NaAuS2 (P4/mbm)

This crystal was modelled from RbAuS2 (P4/mbm; itself a constructed crystal) by replacing Rb by Na.

Structure relaxed by r2SCAN in the program VASP. Also run on that structure: the hybrid HSE06 (Quantum ESPRESSO). Relaxed separately: PBEsol (VASP) and the machine-learned potential PET-MAD-S 1.6+D3(BJ).

Computing times, on virtual CPUs of a shared Intel Xeon server
Method | k-points | One run
r2SCAN (VASP) | 4×4×8 | not given
PBEsol (VASP) | 4×4×8 | not given
r2SCAN+D3(BJ) (GPAW) | 4×4×8 | 3 min on 2 CPUs
HSE06 (Quantum ESPRESSO) | 2×2×4 | not given
HSEsol (VASP) | 2×2×4 | not given
PET-MAD-S 1.6+D3(BJ) | n/a | under 1 s on 1 CPU
One run is the wall time to compute the 8-atom cell from scratch, at fixed geometry with those k-points, plus any analysis of its bands, orbitals and charges, which differs between methods.

A machine-learned potential finds that this structure, once disturbed, distorts and gains at least 39 meV per atom. The formation energy's elemental references include the S8 molecule.

{"space_group": "P4/mbm (No. 127)", "abc_angstrom": [7.066, 7.066, 3.448], "angles": [90, 90, 90], "sites": [["S", "4h", 0.3382, 0.1618, 0.5], ["Na", "2a", 0, 0, 0], ["Au", "2d", 0, 0.5, 0]]}

Property | r2SCAN | HSE06 | PBEsol | PET-MAD-S 1.6+D3(BJ)
Band gap (eV) | 0.92 | 1.61 | 0.67 | n/a
Formation energy (eV/atom) | −0.587 | n/a | −0.487 | −0.653
Volume per atom (Å³) | 21.51 | n/a | 21.05 | 20.58
Harmonic-mean electron mass (m_e) | 0.649 | n/a | 0.626 | n/a
Harmonic-mean hole mass (m_e) | 0.96 | n/a | 0.91 | n/a
Highest TO phonon at Γ (cm⁻¹) | n/a | n/a | 330 | 350

In r2SCAN the gap is indirect; the valence edge is mainly S p and Au d; the conduction edge is mainly S p and Au d.

At 0 K, PBEsol finds it unstable, with imaginary vibration at the zone centre (down to 31i cm⁻¹).